Relaxed structures: Pm-3m SrTiO3(100) on R-3m LiCoO2(10-14)

2 cells of SrTiO3(100) on 2 of LiCoO2(10-14), with [01-1] along [1-210]; the film is strained by +2.2% and +1.6% in the plane and −0.9% along its normal. The learned potential PET-MAD placed the film on the substrate, for up to three pairs of terminations. DFT then relaxed up to 6 Å on each side of the interface, with the rest of the substrate held and the rest of the film rigid, and the same atoms of each slab alone.

The interface (18 Co, 18 Li, 66 O, 10 Sr and 10 Ti atoms), relaxed in r2SCAN+rVV10:
122
Lattice="5.6061 0 0 0 5.641 0 0 0 50.4" pbc="T T F"
Li 0.001 0.209 7.537
Li 2.804 0.209 7.537
O 1.403 1.705 7.538
O 4.207 1.705 7.538
Co 0.001 2.945 7.642
Co 2.804 2.945 7.642
O 1.403 4.269 7.656
O 4.206 4.269 7.656
Li 1.399 1.497 9.545
Li 4.202 1.497 9.545
O 0 3.083 9.468
O 2.803 3.083 9.468
Co 1.402 4.366 9.575
Co 4.205 4.366 9.575
O 0.001 0.011 9.671
O 2.804 0.011 9.671
O 1.401 4.445 11.502
O 4.205 4.445 11.502
Co 0 0.104 11.579
Co 2.803 0.104 11.579
Li 0 2.925 11.579
Li 2.803 2.925 11.579
O 1.401 1.405 11.656
O 4.205 1.405 11.656
O 0 0.197 13.49
O 2.803 0.197 13.49
Co 1.401 1.497 13.567
Co 4.205 1.497 13.567
O 0 2.798 13.644
O 2.803 2.798 13.644
Li 1.401 4.318 13.567
Li 4.205 4.318 13.567
O 1.401 1.59 15.478
O 4.205 1.59 15.478
Li 0 0.07 15.555
Li 2.803 0.07 15.555
Co 0 2.89 15.555
Co 2.803 2.89 15.555
O 1.401 4.191 15.632
O 4.205 4.191 15.632
Li 1.401 1.462 17.543
Li 4.205 1.462 17.543
O 0 2.983 17.466
O 2.803 2.983 17.466
Co 1.401 4.283 17.543
Co 4.205 4.283 17.543
O 0 5.584 17.62
O 2.803 5.584 17.62
Co 2.804 0.032 19.532
Co 5.605 0.032 19.532
Li 2.81 2.849 19.534
Li 5.599 2.849 19.534
O 1.401 4.374 19.451
O 4.205 4.377 19.45
O 1.401 1.332 19.637
O 4.204 1.329 19.599
O 2.804 0.119 21.435
O 5.604 0.119 21.435
Co 1.401 1.407 21.524
Co 4.204 1.417 21.532
Li 1.401 4.218 21.531
Li 4.204 4.232 21.52
O 2.806 2.701 21.628
O 5.602 2.701 21.628
O 4.204 1.495 23.404
O 1.401 1.471 23.488
Co 0.004 2.803 23.537
Co 2.798 2.803 23.537
O 1.401 4.064 23.457
Li 0.048 5.536 23.486
Li 2.754 5.537 23.485
O 4.204 4.099 23.589
O 0.008 2.787 25.486
O 2.794 2.787 25.486
Ti 1.397 1.471 25.553
Ti 4.201 4.395 25.556
O 2.814 5.625 25.6
O 5.593 5.626 25.599
Sr 1.398 4.283 27.35
O 1.401 1.456 27.409
Sr 4.201 1.505 27.357
O 4.204 4.104 27.436
O 2.806 5.603 29.322
O 5.597 5.607 29.322
Ti 1.399 1.524 29.371
O 0.01 2.782 29.381
O 2.793 2.779 29.381
Ti 4.202 4.336 29.351
O 1.4 1.41 31.279
Sr 4.203 1.41 31.279
Sr 1.4 4.23 31.279
O 4.203 4.23 31.279
O 2.801 -0.001 33.213
O 5.604 -0.001 33.213
Ti 1.4 1.41 33.213
O 2.801 2.82 33.213
O 5.604 2.82 33.213
Ti 4.203 4.23 33.213
O 1.4 1.41 35.147
Sr 4.203 1.41 35.147
Sr 1.4 4.23 35.147
O 4.203 4.23 35.147
O 2.801 -0.001 37.081
O 5.604 -0.001 37.081
Ti 1.4 1.41 37.081
O 2.801 2.82 37.081
O 5.604 2.82 37.081
Ti 4.203 4.23 37.081
Sr 4.213 1.414 38.943
Sr 1.41 4.235 38.943
O 1.395 1.406 38.994
O 4.198 4.227 38.994
O 2.804 0.002 40.943
O 0.001 2.823 40.943
O 2.801 2.816 40.943
O 5.604 5.636 40.943
Ti 1.425 1.42 40.993
Ti 4.228 4.24 40.993
Sr 4.227 1.421 42.625
Sr 1.424 4.241 42.625
O 1.388 1.403 42.866
O 4.191 4.224 42.866

The strained slab of Pm-3m SrTiO3(100) alone (30 O, 10 Sr and 10 Ti atoms), relaxed in r2SCAN+rVV10:
50
Lattice="5.6061 0 0 0 5.641 0 0 0 30.72" pbc="T T F"
O 0.018 2.733 6.69
O 2.779 2.733 6.69
O 2.822 5.554 6.691
O 5.582 5.554 6.69
Ti 1.397 1.532 6.764
Ti 4.201 4.353 6.765
Sr 4.2 1.48 8.471
Sr 1.397 4.301 8.472
O 1.399 1.347 8.587
O 4.202 4.167 8.587
Ti 1.396 1.518 10.535
O 0.006 2.768 10.524
O 2.792 2.768 10.524
Ti 4.199 4.339 10.535
O 2.808 5.588 10.524
O 5.594 5.589 10.524
O 1.398 1.401 12.447
Sr 4.201 1.401 12.447
Sr 1.398 4.222 12.447
O 4.201 4.222 12.447
Ti 1.398 1.401 14.381
O 2.799 2.811 14.381
O 5.602 2.811 14.381
Ti 4.201 4.222 14.381
O 2.799 5.632 14.381
O 5.602 5.632 14.381
O 1.398 1.401 16.315
Sr 4.201 1.401 16.315
Sr 1.398 4.222 16.315
O 4.201 4.222 16.315
Ti 1.398 1.401 18.249
O 2.799 2.811 18.249
O 5.602 2.811 18.249
Ti 4.201 4.222 18.249
O 2.799 5.632 18.249
O 5.602 5.632 18.249
Sr 4.211 1.406 20.111
Sr 1.408 4.226 20.111
O 1.392 1.397 20.162
O 4.196 4.218 20.162
O 2.799 2.807 22.111
O 5.605 2.814 22.111
O 2.802 5.635 22.111
O 5.601 5.628 22.111
Ti 1.423 1.411 22.161
Ti 4.226 4.232 22.161
Sr 4.225 1.412 23.793
Sr 1.421 4.232 23.793
O 1.385 1.395 24.034
O 4.189 4.215 24.034

The interface (18 Co, 18 Li, 66 O, 10 Sr and 10 Ti atoms), relaxed in r2SCAN+rVV10:
122
Lattice="5.6061 0 0 0 5.641 0 0 0 50.4" pbc="T T F"
Li 0.001 0.209 7.411
Li 2.804 0.209 7.411
O 1.403 1.705 7.412
O 4.207 1.705 7.412
Co 0.001 2.945 7.516
Co 2.804 2.945 7.516
O 1.403 4.269 7.53
O 4.206 4.269 7.53
O 0 3.083 9.342
O 2.803 3.083 9.342
Li 1.399 1.497 9.419
Li 4.202 1.497 9.419
Co 1.402 4.366 9.449
Co 4.205 4.366 9.449
O 0.001 0.011 9.545
O 2.804 0.011 9.545
O 1.401 4.445 11.376
O 4.205 4.445 11.376
Co 0 0.104 11.453
Co 2.803 0.104 11.453
O 1.401 1.405 11.53
O 4.205 1.405 11.53
Li 0 2.925 11.453
Li 2.803 2.925 11.453
O 0 0.197 13.364
O 2.803 0.197 13.364
Co 1.401 1.497 13.441
Co 4.205 1.497 13.441
Li 1.401 4.318 13.441
Li 4.205 4.318 13.441
O 0 2.798 13.518
O 2.803 2.798 13.518
Li 0 0.07 15.429
Li 2.803 0.07 15.429
O 1.401 1.59 15.352
O 4.205 1.59 15.352
Co 0 2.89 15.429
Co 2.803 2.89 15.429
O 1.401 4.191 15.506
O 4.205 4.191 15.506
O 0 2.983 17.34
O 2.803 2.983 17.34
Li 1.401 1.462 17.417
Li 4.205 1.462 17.417
Co 1.401 4.283 17.417
Co 4.205 4.283 17.417
O 0 5.584 17.494
O 2.803 5.584 17.494
O 1.401 4.378 19.328
O 4.205 4.378 19.328
Co 0 0.038 19.41
Co 2.803 0.036 19.401
Li 0.001 2.847 19.363
Li 2.802 2.852 19.426
O 1.405 1.337 19.494
O 4.201 1.337 19.495
O 2.803 0.125 21.293
O 5.605 0.121 21.299
Co 1.4 1.417 21.421
Co 4.206 1.419 21.42
Li 1.398 4.246 21.434
Li 4.209 4.238 21.427
O 5.606 2.681 21.467
O 2.802 2.72 21.577
Li 2.823 5.516 23.087
O 1.379 1.502 23.337
O 4.226 1.505 23.34
Co 0.005 2.887 23.27
O 1.413 4.091 23.527
O 4.191 4.082 23.526
Co 2.798 2.776 23.553
Li 5.574 5.571 23.799
O 2.763 2.604 25.565
O 5.542 5.592 25.725
Sr 2.675 5.303 25.79
Sr 5.474 2.484 25.949
Ti 2.7 2.519 27.546
O 1.301 4.01 27.546
Ti 5.5 5.344 27.541
O 1.348 1.214 27.623
O 4.105 1.224 27.64
O 4.113 4.038 27.558
O 2.716 2.661 29.499
Sr 2.711 5.399 29.548
O 5.533 5.437 29.525
Sr 5.517 2.584 29.577
O 1.317 1.205 31.432
O 4.12 1.205 31.432
Ti 2.718 2.615 31.432
O 1.317 4.026 31.432
O 4.12 4.026 31.432
Ti 5.521 5.436 31.432
O 2.718 2.615 33.367
Sr 5.521 2.615 33.367
Sr 2.718 5.436 33.367
O 5.521 5.436 33.367
O 1.317 1.205 35.301
O 4.12 1.205 35.301
Ti 2.718 2.615 35.301
O 1.317 4.026 35.301
O 4.12 4.026 35.301
Ti 5.521 5.436 35.301
O 2.718 2.615 37.235
Sr 5.521 2.615 37.235
Sr 2.718 5.436 37.235
O 5.521 5.436 37.235
Ti 2.72 2.731 39.141
Ti 5.523 5.552 39.141
O 1.306 1.158 39.156
O 4.129 1.159 39.155
O 1.326 3.98 39.155
O 4.109 3.978 39.156
O 2.719 2.562 41.088
O 5.522 5.383 41.088
Sr 5.525 2.699 41.202
Sr 2.722 5.519 41.202
Ti 2.717 2.744 42.911
Ti 5.52 5.565 42.911
O 1.299 1.131 42.992
O 4.147 1.131 42.993
O 1.344 3.951 42.993
O 4.102 3.952 42.992

The strained slab of Pm-3m SrTiO3(100) alone (30 O, 10 Sr and 10 Ti atoms), relaxed in r2SCAN+rVV10:
50
Lattice="5.6061 0 0 0 5.641 0 0 0 30.72" pbc="T T F"
O 2.722 2.587 6.685
O 5.514 5.41 6.685
Sr 5.517 2.707 6.923
Sr 2.72 5.528 6.923
O 1.305 1.219 8.611
O 4.129 1.219 8.616
Ti 2.717 2.705 8.563
O 1.326 4.04 8.609
O 4.107 4.039 8.614
Ti 5.521 5.526 8.564
O 2.714 2.615 10.551
Sr 5.519 2.657 10.61
O 5.522 5.434 10.551
Sr 2.715 5.478 10.609
O 1.315 1.222 12.471
O 4.118 1.222 12.471
Ti 2.716 2.632 12.471
O 1.315 4.042 12.471
O 4.118 4.042 12.471
Ti 5.519 5.453 12.471
O 2.716 2.632 14.405
Sr 5.519 2.632 14.405
Sr 2.716 5.453 14.405
O 5.519 5.453 14.405
O 1.315 1.222 16.339
O 4.118 1.222 16.339
Ti 2.716 2.632 16.339
O 1.315 4.042 16.339
O 4.118 4.042 16.339
Ti 5.519 5.453 16.339
O 2.716 2.632 18.273
Sr 5.519 2.632 18.273
Sr 2.716 5.453 18.273
O 5.519 5.453 18.273
O 1.304 1.175 20.194
O 4.127 1.176 20.193
Ti 2.718 2.748 20.179
O 1.323 3.996 20.193
O 4.107 3.995 20.194
Ti 5.521 5.569 20.179
O 2.717 2.579 22.126
O 5.52 5.4 22.126
Sr 5.523 2.716 22.24
Sr 2.72 5.536 22.24
Ti 2.714 2.761 23.949
Ti 5.518 5.582 23.949
O 1.297 1.148 24.03
O 4.145 1.147 24.031
O 1.342 3.968 24.031
O 4.1 3.969 24.03
